Relaxed structures from a DFT study of interstitial O in amorphous InGaZnO4

They can include metastable forms and reference structures, such as a clean host or a free molecule. Learned potentials proposed many of the starting structures, and made any amorphous part.

A periodic cell (Ga24In24O97Zn24), relaxed in r2SCAN:
169
Lattice="12.9318 0 0 0 12.9318 0 0 0 12.9318" pbc="T T T"
O 10.499 7.883 0.039
O 11.074 1.683 0.051
In 7.716 3.483 0.181
O 4.63 8.596 0.165
In 6.394 7.149 0.35
Zn 2.767 9.035 0.265
Zn 11.097 6.124 0.434
O 7.908 1.372 0.511
O 0.096 6.423 0.451
O 1.68 11.969 0.454
O 2.544 1.665 0.578
Ga 3.342 5.487 0.648
O 7.781 5.554 0.675
O 4.932 0.855 0.803
Ga 1.351 3.014 0.845
Ga 0.285 10.911 1.039
O 1.163 9.247 1.162
In 5.613 10.156 1.193
O 4.943 5.876 1.353
In 10.976 3.28 1.505
Ga 8.669 11.56 1.573
Zn 2.935 12.851 1.599
O 2.212 4.41 1.685
Ga 0.554 7.627 1.756
Zn 10.41 8.641 1.795
O 12.896 2.61 1.932
O 6.799 8.595 1.946
O 8.913 3.358 2.013
O 6.852 11.769 1.965
O 10.831 5.341 2.246
O 4.085 11.219 2.353
O 9.658 12.874 2.437
In 8.713 5.477 2.537
O 9.511 10.189 2.459
O 1.842 6.755 2.706
O 12.578 11.133 2.736
In 8.45 1.5 2.834
O 12.135 8.189 2.898
In 5.358 0.078 2.96
Zn 5.314 5.535 3.135
O 9.37 7.44 3.12
O 6.464 1.807 3.208
O 3.216 0.774 3.305
Ga 1.45 4.961 3.303
Zn 10.842 11.646 3.438
In 7.982 8.945 3.602
Ga 12.89 2.253 3.774
O 11.101 2.671 3.845
O 7.111 5.091 3.833
Zn 3.312 2.619 3.939
Zn 0.365 9.753 3.861
In 11.176 6.568 3.976
O 2.28 9.125 4.008
Ga 3.633 10.412 3.988
O 1.494 3.221 4.063
O 4.615 3.932 4.134
O 12.795 5.293 4.335
O 4.491 6.971 4.253
Ga 2.639 7.359 4.318
O 0.328 0.618 4.502
O 5.223 9.667 4.476
Ga 2.099 0.265 4.81
In 6.467 3.154 4.804
O 2.385 5.561 4.897
O 8.536 2.256 5.012
O 9.513 5.189 4.954
O 5.491 12.484 4.987
O 8.198 10.247 5.139
O 2.709 11.519 5.135
Ga 10.049 3.349 5.167
O 7.203 7.576 5.295
O 10.61 12.002 5.308
Ga 5.386 8.127 5.504
Zn 4.296 5.368 5.63
Ga 7.677 5.771 5.589
O 12.92 10.056 5.742
Zn 6.464 10.964 5.655
O 3.101 1.506 5.802
Ga 0.852 5.14 5.903
O 11.409 7.194 5.961
Zn 12.22 12.587 6.062
O 1.385 7.666 6.248
O 6.226 4.79 6.305
Ga 9.427 11.081 6.433
In 4.807 0.54 6.649
Zn 8.072 1.196 6.641
Ga 12.578 8.472 6.573
Zn 1.624 10.803 6.617
O 6.267 2.089 6.67
O 0.561 3.571 6.737
O 7.835 12.178 6.845
O 10.479 3.584 6.912
O 4.39 7.259 6.859
O 6.018 9.452 6.996
O 0.98 12.664 6.983
O 3.495 4.406 7.143
In 10.416 5.724 7.106
O 1.237 6.491 7.164
O 9.714 9.336 7.194
O 8.437 6.218 7.312
In 7.903 8.425 7.255
In 2.33 2.648 7.353
In 5.345 3.671 7.978
In 4.261 8.969 8.127
O 2.537 10.09 8.091
O 10.33 11.633 8.085
O 11.692 1.112 8.192
Zn 3.181 6.031 8.237
O 4.124 1.885 8.337
In 12.088 3.232 8.299
O 12.517 8.605 8.398
O 5.14 12.357 8.369
O 11.779 5.356 8.549
O 8.507 1.151 8.672
Zn 10.848 9.815 8.766
In 0.524 0.165 8.945
Ga 10.197 0.32 8.927
In 7.152 12.298 8.864
O 1.224 2.337 9.107
Zn 12.923 6.726 9.152
O 7.341 7.776 9.151
Zn 7.745 5.875 9.274
O 2.987 7.588 9.3
O 6.681 4.164 9.536
O 3.987 4.536 9.658
In 1.296 9.458 9.666
O 0.054 11.183 9.729
Ga 4.433 0.665 9.751
O 7.737 10.683 9.931
Zn 7.502 2.334 10.03
O 5.112 9.335 10.056
O 11.256 3.079 10.224
O 1.138 5.456 10.31
O 3.118 12.342 10.303
O 9.324 5.888 10.444
Ga 6.917 9.091 10.369
O 6.286 0.737 10.476
In 2.235 3.651 10.566
O 10.238 9.322 10.568
O 10.212 12.738 10.73
O 0.191 7.972 10.891
Ga 10.04 4.286 10.982
Ga 5.25 4.574 11.016
Zn 4.11 10.82 11.02
O 0.118 0.654 11.068
O 3.553 1.83 11.065
In 4.025 7.745 11.092
Zn 9.255 10.89 11.143
Zn 11.957 11.903 11.24
O 8.712 3.028 11.33
O 2.652 9.541 11.31
O 5.543 6.328 11.435
Zn 9.254 7.637 11.369
Ga 12.139 2.25 11.61
In 2.055 0.382 11.815
Ga 0.974 6.534 11.77
Zn 11.724 8.962 11.819
O 7.553 8.417 11.952
O 0.728 3.206 12.067
O 5.877 3.221 12.158
O 3.517 4.12 12.329
O 5.461 11.227 12.321
Zn 9.507 0.788 12.382
O 2.635 6.863 12.545
In 6.545 0.008 12.601
O 10.835 4.429 12.62
O 11.923 10.694 12.703
O 8.584 11.824 12.691
Ga 4.272 2.337 12.755

A periodic cell (Ga24In24O97Zn24), relaxed in HSE06:
169
Lattice="12.9318 0 0 0 12.9318 0 0 0 12.9318" pbc="T T T"
O 11.068 1.702 0.04
O 10.505 7.883 0.039
In 7.71 3.486 0.174
O 4.639 8.602 0.165
Zn 2.766 9.028 0.25
O 0.105 6.459 0.431
In 6.382 7.148 0.354
O 7.892 1.38 0.503
Zn 11.121 6.129 0.454
O 1.697 11.985 0.456
O 2.534 1.675 0.559
Ga 3.337 5.487 0.646
O 7.75 5.543 0.701
O 4.917 0.863 0.799
Ga 1.347 3.021 0.839
Ga 0.308 10.92 1.037
O 1.18 9.255 1.177
In 5.612 10.155 1.202
O 4.926 5.892 1.362
In 10.972 3.284 1.501
Ga 8.642 11.563 1.579
Zn 2.989 12.874 1.569
O 2.196 4.419 1.682
Ga 0.56 7.638 1.755
Zn 10.406 8.636 1.798
O 12.889 2.62 1.923
O 6.795 8.6 1.949
O 8.915 3.353 2.003
O 6.838 11.768 1.979
O 10.824 5.34 2.259
O 9.492 10.186 2.441
O 4.1 11.216 2.368
O 9.631 12.879 2.431
In 8.715 5.472 2.534
O 1.827 6.748 2.709
O 12.572 11.124 2.723
In 8.445 1.511 2.826
O 12.131 8.178 2.89
In 5.366 0.06 2.994
Zn 5.321 5.526 3.134
O 9.364 7.433 3.122
O 6.474 1.775 3.241
O 3.244 0.783 3.302
Ga 1.437 4.959 3.305
Zn 10.817 11.623 3.403
In 7.983 8.934 3.598
Ga 12.889 2.235 3.757
O 11.108 2.669 3.844
O 7.125 5.082 3.832
Zn 0.377 9.758 3.856
Zn 3.304 2.629 3.953
In 11.178 6.572 3.974
O 2.285 9.11 4.002
Ga 3.626 10.402 3.989
O 1.481 3.217 4.056
O 4.631 3.922 4.138
O 12.795 5.303 4.346
O 4.491 6.959 4.258
Ga 2.646 7.346 4.303
O 0.351 0.604 4.474
O 5.201 9.654 4.498
Ga 2.121 0.267 4.782
In 6.479 3.156 4.802
O 2.384 5.554 4.889
O 8.543 2.261 5.012
O 9.517 5.19 4.954
O 5.468 12.469 5.012
O 8.18 10.248 5.113
O 2.686 11.514 5.113
Ga 10.056 3.351 5.16
O 7.199 7.568 5.3
O 10.606 11.95 5.282
Ga 5.382 8.116 5.509
Zn 4.3 5.361 5.63
Ga 7.684 5.767 5.586
O 0.005 10.061 5.74
Zn 6.451 10.944 5.662
O 3.088 1.493 5.819
Ga 0.86 5.134 5.903
O 11.398 7.22 5.948
Zn 12.255 12.47 5.984
O 6.243 4.777 6.301
O 1.374 7.645 6.252
Ga 9.411 11.074 6.421
Zn 8.063 1.188 6.637
Ga 12.589 8.477 6.568
Zn 1.649 10.816 6.635
In 4.809 0.556 6.653
O 6.265 2.091 6.656
O 0.581 3.586 6.768
O 7.836 12.17 6.849
O 10.503 3.604 6.894
O 4.394 7.248 6.859
O 6.011 9.429 7.006
O 0.946 12.646 6.996
O 3.511 4.393 7.144
In 10.424 5.735 7.079
O 1.239 6.497 7.145
O 9.662 9.344 7.198
O 8.45 6.215 7.305
In 7.881 8.404 7.257
In 2.34 2.65 7.366
In 5.351 3.666 7.968
In 4.264 8.937 8.139
O 2.546 10.051 8.093
O 10.343 11.634 8.067
O 11.661 1.159 8.265
O 4.137 1.892 8.336
In 12.079 3.259 8.304
Zn 3.195 6.011 8.254
O 12.514 8.627 8.387
O 5.151 12.383 8.364
O 11.774 5.38 8.524
O 8.492 1.127 8.68
Zn 10.814 9.799 8.754
In 0.478 0.197 8.931
Ga 10.183 0.302 8.933
In 7.145 12.292 8.862
O 1.234 2.336 9.104
Zn 12.921 6.738 9.146
O 7.339 7.769 9.148
Zn 7.761 5.869 9.272
O 3.023 7.568 9.313
O 6.665 4.159 9.524
O 3.975 4.523 9.661
In 1.299 9.487 9.673
O 0.107 11.223 9.746
Ga 4.443 0.677 9.758
O 7.72 10.688 9.935
Zn 7.5 2.33 10.036
O 5.12 9.323 10.055
O 11.278 3.135 10.24
O 1.14 5.464 10.312
O 3.172 12.345 10.345
Ga 6.921 9.081 10.364
O 6.282 0.735 10.489
O 9.325 5.893 10.453
In 2.223 3.656 10.573
O 10.232 9.332 10.571
O 10.214 12.72 10.734
O 0.204 7.992 10.874
Ga 10.036 4.299 11
Ga 5.24 4.573 11.009
Zn 4.138 10.807 11.036
O 0.129 0.677 11.073
O 3.538 1.843 11.057
In 4.037 7.746 11.099
Zn 9.239 10.901 11.141
Zn 11.976 11.918 11.241
O 8.697 3.057 11.326
O 2.664 9.533 11.3
O 5.528 6.319 11.448
Zn 9.254 7.642 11.381
Ga 12.141 2.263 11.606
In 2.057 0.379 11.804
Ga 0.988 6.558 11.754
Zn 11.721 8.969 11.816
O 7.54 8.398 11.947
O 0.719 3.226 12.07
O 5.865 3.236 12.166
O 3.505 4.122 12.332
O 5.477 11.229 12.349
Zn 9.514 0.764 12.413
O 2.64 6.867 12.543
In 6.529 0.019 12.611
O 10.806 4.442 12.644
Ga 4.26 2.342 12.741
O 11.96 10.698 12.694
O 8.573 11.833 12.702

A periodic cell (Ga24In24O97Zn24, charge -1, net moment 1 μB), relaxed in r2SCAN:
169
Lattice="12.9318 0 0 0 12.9318 0 0 0 12.9318" pbc="T T T"
O 10.471 7.919 0.029
O 11.191 1.741 0.112
In 7.878 3.572 0.052
O 4.611 8.647 0.12
Zn 2.748 9.05 0.242
In 6.384 7.212 0.324
O 8.033 1.439 0.425
Zn 11.006 6.134 0.386
O 0.015 6.388 0.359
O 2.677 1.688 0.569
O 7.782 5.626 0.644
O 1.509 12.069 0.567
Ga 3.332 5.475 0.708
O 5.162 1.034 0.797
Ga 1.417 3.027 0.927
O 1.092 9.214 1.057
In 5.593 10.245 1.111
Ga 0.194 10.87 1.051
O 4.948 5.961 1.341
In 11.004 3.349 1.521
Ga 8.678 11.573 1.555
Ga 0.494 7.587 1.653
O 0.051 4.06 1.808
Zn 10.364 8.64 1.793
Zn 1.971 0.343 1.94
O 2.595 4.191 1.872
O 6.798 8.689 1.874
O 6.854 11.853 1.861
O 0.456 1.74 2.025
O 8.905 3.39 1.991
O 10.729 5.444 2.227
O 4.101 11.211 2.302
O 1.88 6.614 2.386
In 8.655 5.508 2.521
O 9.511 10.208 2.456
O 9.645 12.885 2.459
In 8.342 1.493 2.684
In 5.136 0.122 2.815
O 12.128 8.15 2.842
O 12.58 11.084 2.788
Zn 5.334 5.35 3.041
O 9.302 7.484 3.148
Ga 1.273 4.892 3.161
O 6.407 1.725 3.269
O 3.034 0.761 3.418
Zn 10.843 11.678 3.485
In 7.921 9.003 3.57
O 11.179 2.733 3.698
Ga 0.001 2.176 3.787
O 7.104 5.027 3.829
Ga 2.848 7.284 3.848
O 2.364 9.02 3.753
Zn 0.397 9.636 3.833
Zn 3.194 2.643 3.916
Ga 3.625 10.419 3.898
In 11.101 6.606 3.991
O 4.632 6.901 4.124
O 1.404 3.299 4.19
O 4.594 3.868 4.161
O 12.782 5.452 4.337
O 5.214 9.663 4.421
O 0.239 0.661 4.755
In 6.471 3.114 4.812
O 2.347 5.757 4.81
O 8.571 2.238 4.948
O 9.483 5.156 4.948
O 5.318 12.471 4.933
Ga 10.074 3.329 5.048
O 2.53 11.385 5.016
Ga 1.996 0.195 5.103
O 8.155 10.315 5.089
O 7.175 7.575 5.285
Ga 5.353 8.14 5.439
O 10.689 11.947 5.376
Zn 4.238 5.364 5.529
Ga 7.638 5.763 5.575
Zn 6.412 11.019 5.584
O 0.254 9.504 5.728
O 3.07 1.513 5.874
Ga 0.858 5.305 5.877
O 11.293 7.12 6.02
O 6.156 4.829 6.279
Zn 12.105 12.821 6.327
Ga 9.391 11.096 6.418
In 4.857 0.608 6.629
Zn 8.146 1.236 6.618
Zn 1.571 10.647 6.576
O 6.333 2.125 6.692
O 4.205 7.412 6.723
Ga 12.689 8.09 6.717
O 10.585 3.482 6.797
O 0.608 3.76 6.816
O 7.811 12.222 6.805
O 6.009 9.476 6.952
O 1.074 12.548 6.98
O 3.442 4.571 7.134
In 10.365 5.594 7.104
O 0.96 6.644 7.175
In 7.868 8.414 7.22
O 9.64 9.365 7.172
In 2.361 2.777 7.349
O 8.404 6.188 7.297
Zn 2.895 6.285 7.943
In 5.312 3.803 7.995
O 11.832 1.01 8.112
In 4.279 9.035 8.102
O 2.521 10.087 8.095
O 10.304 11.63 8.095
O 4.167 1.973 8.309
In 12.148 3.183 8.288
O 5.154 12.415 8.366
O 12.446 8.566 8.465
O 8.611 1.17 8.628
O 11.544 5.246 8.73
Zn 10.821 9.78 8.713
In 7.189 12.35 8.837
Ga 10.287 0.321 8.929
In 0.818 0.096 8.996
O 1.286 2.31 9.087
Zn 12.856 6.585 9.14
O 7.307 7.803 9.123
Zn 7.75 5.909 9.283
O 2.954 7.631 9.277
O 6.723 4.21 9.499
Ga 4.472 0.741 9.723
O 4.034 4.501 9.673
In 1.279 9.385 9.652
O 0.113 11.165 9.707
Zn 7.533 2.383 9.948
O 7.745 10.735 9.925
O 5.102 9.37 10.032
O 11.36 2.985 10.23
O 3.039 12.426 10.204
O 1.108 5.393 10.284
Ga 6.916 9.138 10.334
O 6.35 0.791 10.421
O 9.311 5.916 10.46
O 10.23 9.33 10.54
In 2.304 3.64 10.573
O 10.314 12.771 10.733
Ga 10.147 4.306 10.851
O 0.191 7.938 10.898
Zn 4.078 10.872 10.939
Ga 5.27 4.622 11.03
O 0.243 0.624 11.086
O 3.66 1.834 11.082
In 4.01 7.755 11.065
Zn 9.294 10.916 11.122
O 8.801 3.046 11.189
Zn 12.055 11.893 11.216
O 2.643 9.587 11.292
O 5.566 6.391 11.393
Zn 9.236 7.666 11.355
Ga 12.265 2.206 11.632
Ga 0.982 6.488 11.732
Zn 11.717 8.948 11.785
In 2.182 0.376 11.913
O 7.546 8.477 11.921
O 0.839 3.168 12.098
O 5.976 3.314 12.147
O 5.413 11.346 12.239
O 3.582 4.162 12.322
Zn 9.634 0.818 12.373
O 2.633 6.824 12.516
In 6.62 0.059 12.569
O 10.691 4.444 12.596
O 11.866 10.689 12.681
O 8.641 11.86 12.666
Ga 4.375 2.404 12.771

A periodic cell (Ga24In24O97Zn24, charge -1, net moment 1 μB), relaxed in HSE06:
169
Lattice="12.9318 0 0 0 12.9318 0 0 0 12.9318" pbc="T T T"
O 10.483 7.898 0.024
O 11.181 1.746 0.099
In 7.842 3.555 0.07
O 4.631 8.642 0.125
Zn 2.759 9.031 0.231
In 6.381 7.205 0.326
O 8.009 1.43 0.433
Zn 11.051 6.12 0.41
O 0.043 6.419 0.351
O 2.654 1.698 0.54
O 1.504 12.089 0.558
Ga 3.35 5.479 0.69
O 7.756 5.601 0.661
O 5.139 1.028 0.792
Ga 1.423 3.054 0.897
Ga 0.216 10.872 1.049
O 1.12 9.224 1.082
In 5.603 10.227 1.143
O 4.949 5.964 1.346
In 10.982 3.329 1.523
Ga 8.669 11.574 1.56
Ga 0.509 7.6 1.658
O 0.033 4.037 1.824
O 2.569 4.223 1.846
Zn 10.367 8.631 1.786
Zn 1.966 0.386 1.92
O 6.803 8.677 1.891
O 6.852 11.852 1.873
O 0.422 1.81 2.008
O 8.894 3.373 1.989
O 10.719 5.424 2.24
O 4.122 11.198 2.326
O 1.875 6.628 2.414
O 9.505 10.202 2.438
In 8.657 5.5 2.515
O 9.626 12.89 2.459
In 8.324 1.487 2.681
In 5.133 0.112 2.824
O 12.127 8.139 2.835
O 12.576 11.076 2.777
Zn 5.343 5.362 3.048
O 9.307 7.472 3.145
Ga 1.295 4.904 3.176
O 6.404 1.71 3.279
O 3.034 0.764 3.412
Zn 10.835 11.674 3.467
In 7.944 8.99 3.569
O 11.172 2.738 3.703
Ga 12.928 2.201 3.786
O 7.115 5.022 3.828
O 2.367 9.02 3.778
Zn 0.394 9.638 3.836
Zn 3.197 2.638 3.943
Ga 2.849 7.288 3.867
Ga 3.618 10.421 3.918
In 11.109 6.598 3.979
O 4.628 6.898 4.137
O 1.409 3.306 4.184
O 4.602 3.864 4.155
O 12.791 5.456 4.334
O 5.193 9.66 4.453
O 0.243 0.677 4.736
In 6.472 3.113 4.804
O 2.349 5.755 4.817
O 9.482 5.158 4.948
O 5.314 12.473 4.941
O 8.562 2.242 4.952
Ga 10.061 3.332 5.047
O 2.525 11.399 5.024
Ga 1.992 0.203 5.08
O 8.147 10.315 5.066
O 7.176 7.567 5.293
Ga 5.358 8.135 5.449
O 10.672 11.937 5.36
Zn 4.246 5.352 5.529
Ga 7.641 5.757 5.574
Zn 6.405 11.007 5.581
O 0.254 9.512 5.73
O 3.055 1.505 5.887
Ga 0.856 5.308 5.879
O 11.304 7.127 5.998
O 6.169 4.812 6.278
Zn 12.092 12.812 6.294
Ga 9.381 11.088 6.407
In 4.847 0.612 6.625
Zn 8.117 1.221 6.614
Zn 1.567 10.665 6.588
O 6.315 2.121 6.671
O 4.213 7.41 6.727
Ga 12.691 8.099 6.712
O 10.59 3.502 6.784
O 0.621 3.765 6.821
O 7.815 12.207 6.814
O 6.011 9.453 6.967
O 1.032 12.555 6.984
O 3.453 4.56 7.135
In 10.372 5.608 7.077
O 0.968 6.658 7.159
In 7.857 8.395 7.226
O 9.607 9.366 7.169
O 8.416 6.181 7.29
In 2.365 2.78 7.356
Zn 2.901 6.296 7.922
In 5.309 3.793 7.992
O 11.789 1.041 8.112
In 4.281 9.02 8.111
O 2.526 10.057 8.085
O 10.327 11.624 8.074
O 4.167 1.971 8.307
In 12.133 3.215 8.277
O 5.164 12.436 8.349
O 12.456 8.588 8.454
O 8.589 1.145 8.637
O 11.576 5.276 8.67
Zn 10.798 9.759 8.703
In 7.174 12.338 8.837
Ga 10.264 0.303 8.923
In 0.714 0.151 8.967
O 1.274 2.317 9.073
Zn 12.877 6.601 9.13
O 7.337 7.792 9.129
Zn 7.771 5.891 9.275
O 2.99 7.62 9.279
O 6.715 4.196 9.487
Ga 4.478 0.741 9.73
O 4.032 4.481 9.671
In 1.296 9.416 9.658
O 0.167 11.208 9.728
O 7.736 10.733 9.925
Zn 7.523 2.371 9.965
O 5.123 9.348 10.028
O 11.359 3.025 10.228
O 1.122 5.409 10.289
Ga 6.932 9.123 10.335
O 3.141 12.401 10.284
O 6.339 0.776 10.437
O 9.325 5.895 10.459
O 10.227 9.331 10.541
In 2.298 3.649 10.57
O 10.32 12.761 10.725
Ga 10.124 4.291 10.893
O 0.214 7.963 10.882
Ga 5.262 4.613 11.022
Zn 4.132 10.842 10.982
O 0.245 0.656 11.08
O 3.631 1.853 11.064
In 4.026 7.751 11.062
Zn 9.285 10.922 11.118
O 8.78 3.043 11.219
Zn 12.07 11.908 11.226
O 2.67 9.566 11.286
O 5.553 6.375 11.405
Zn 9.245 7.652 11.36
Ga 12.258 2.233 11.628
Ga 0.998 6.516 11.723
Zn 11.715 8.944 11.781
In 2.178 0.367 11.892
O 7.547 8.446 11.918
O 0.824 3.203 12.087
O 5.96 3.309 12.144
O 3.576 4.159 12.32
O 5.473 11.305 12.277
Zn 9.627 0.802 12.389
O 2.646 6.832 12.515
In 6.607 0.05 12.591
O 10.704 4.436 12.617
Ga 4.36 2.393 12.749
O 11.901 10.683 12.673
O 8.651 11.867 12.676

A periodic cell (Ga24In24O97Zn24, charge -2), relaxed in r2SCAN:
169
Lattice="12.9318 0 0 0 12.9318 0 0 0 12.9318" pbc="T T T"
In 7.913 3.591 0.046
O 10.419 7.948 0.033
O 11.184 1.786 0.11
O 4.6 8.668 0.116
Zn 2.751 9.129 0.243
O 12.884 6.554 0.281
In 6.35 7.216 0.331
O 8.049 1.453 0.43
Zn 10.996 6.163 0.401
O 1.622 11.963 0.517
O 2.683 1.681 0.574
O 7.739 5.636 0.663
O 5.181 1.05 0.82
Ga 3.282 5.439 0.755
Ga 1.309 2.93 0.998
Ga 0.225 10.881 1.043
O 1.127 9.229 1.115
In 5.601 10.26 1.098
O 4.901 5.979 1.357
In 11.057 3.419 1.53
Ga 8.686 11.589 1.562
O 0.062 4.13 1.727
Ga 0.501 7.595 1.653
Zn 10.362 8.654 1.802
Zn 2.01 0.273 1.923
O 2.616 4.096 1.921
O 6.78 8.694 1.878
O 6.86 11.853 1.863
O 0.482 1.523 2.011
O 8.933 3.416 1.986
O 10.708 5.495 2.246
O 4.115 11.206 2.31
O 1.858 6.553 2.365
In 8.648 5.529 2.52
O 9.506 10.221 2.467
O 9.66 12.891 2.466
In 8.393 1.529 2.691
In 5.159 0.124 2.836
O 12.131 8.16 2.844
O 12.593 11.092 2.777
Zn 5.353 5.352 3.035
Ga 1.13 4.843 3.098
O 9.284 7.511 3.166
O 6.452 1.71 3.281
O 3.098 0.807 3.392
Zn 10.868 11.694 3.487
Zn 3.157 2.766 3.619
In 7.902 9.021 3.571
Ga 0.007 2.087 3.699
O 11.188 2.708 3.685
O 2.378 8.979 3.747
O 7.112 5.026 3.835
Ga 2.833 7.231 3.83
Zn 0.419 9.643 3.814
Ga 3.626 10.39 3.889
In 11.085 6.637 4.003
O 4.609 3.858 4.135
O 4.624 6.882 4.129
O 1.36 3.272 4.162
O 12.755 5.467 4.359
O 5.214 9.647 4.433
O 0.271 0.644 4.777
In 6.469 3.102 4.816
O 2.348 5.744 4.83
O 5.326 12.458 4.947
Ga 2.056 0.231 5.008
O 8.594 2.25 4.957
Ga 10.108 3.332 5.044
O 9.491 5.158 4.961
O 2.507 11.389 4.96
O 8.15 10.311 5.105
O 7.166 7.569 5.291
Ga 5.34 8.116 5.439
O 10.698 11.948 5.381
Zn 4.222 5.317 5.513
Ga 7.636 5.757 5.58
Zn 6.406 11.009 5.605
O 0.275 9.5 5.708
O 3.078 1.459 5.923
Ga 0.864 5.29 5.869
O 11.272 7.15 6.027
O 6.153 4.817 6.278
Zn 12.137 12.81 6.326
Ga 9.396 11.103 6.425
In 4.865 0.605 6.641
Zn 8.159 1.242 6.618
Zn 1.576 10.674 6.556
O 6.345 2.118 6.696
O 4.218 7.4 6.743
Ga 12.696 8.095 6.701
O 10.604 3.49 6.797
O 0.623 3.764 6.833
O 7.821 12.229 6.811
O 6.008 9.48 6.964
O 1.053 12.518 7.021
O 3.444 4.557 7.143
In 10.366 5.6 7.099
O 0.95 6.639 7.174
In 7.865 8.417 7.216
O 9.633 9.376 7.185
In 2.363 2.752 7.342
O 8.4 6.19 7.3
Zn 2.893 6.28 7.933
In 5.305 3.811 8.011
O 11.83 1.025 8.128
In 4.282 9.025 8.11
O 2.526 10.074 8.069
O 10.3 11.636 8.105
O 4.184 1.982 8.327
In 12.158 3.191 8.296
O 12.443 8.585 8.438
O 5.166 12.415 8.381
O 8.616 1.177 8.63
O 11.538 5.257 8.732
Zn 10.83 9.788 8.718
In 7.202 12.359 8.844
Ga 10.292 0.33 8.935
In 0.817 0.09 9.01
O 1.293 2.308 9.096
Zn 12.859 6.593 9.128
O 7.297 7.809 9.121
Zn 7.737 5.914 9.283
O 2.95 7.621 9.278
O 6.723 4.215 9.499
In 1.277 9.393 9.627
Ga 4.479 0.747 9.733
O 4.028 4.505 9.694
O 0.099 11.154 9.711
Zn 7.524 2.395 9.945
O 7.741 10.738 9.934
O 5.091 9.37 10.041
O 11.374 3.015 10.244
O 3.037 12.435 10.2
O 1.091 5.382 10.292
Ga 6.904 9.142 10.335
O 6.363 0.797 10.429
O 9.302 5.933 10.449
O 10.232 9.336 10.544
In 2.299 3.636 10.594
O 10.315 12.778 10.741
Ga 10.144 4.325 10.847
O 0.198 7.952 10.847
Zn 4.073 10.881 10.935
O 0.235 0.6 11.095
O 3.679 1.835 11.094
Ga 5.243 4.625 11.072
In 3.986 7.75 11.079
Zn 9.291 10.916 11.131
O 8.806 3.05 11.17
Zn 12.046 11.871 11.221
O 2.64 9.585 11.278
O 5.559 6.4 11.395
Zn 9.216 7.674 11.363
Ga 12.272 2.194 11.628
Ga 0.985 6.514 11.714
Zn 11.718 8.917 11.792
In 2.184 0.385 11.92
O 7.522 8.485 11.926
O 0.857 3.113 12.108
O 5.987 3.321 12.169
O 5.411 11.37 12.233
O 3.593 4.17 12.337
Zn 9.644 0.841 12.375
O 2.625 6.8 12.527
In 6.626 0.083 12.577
O 10.586 4.49 12.617
O 11.886 10.668 12.688
O 8.646 11.868 12.672
Ga 4.366 2.408 12.796
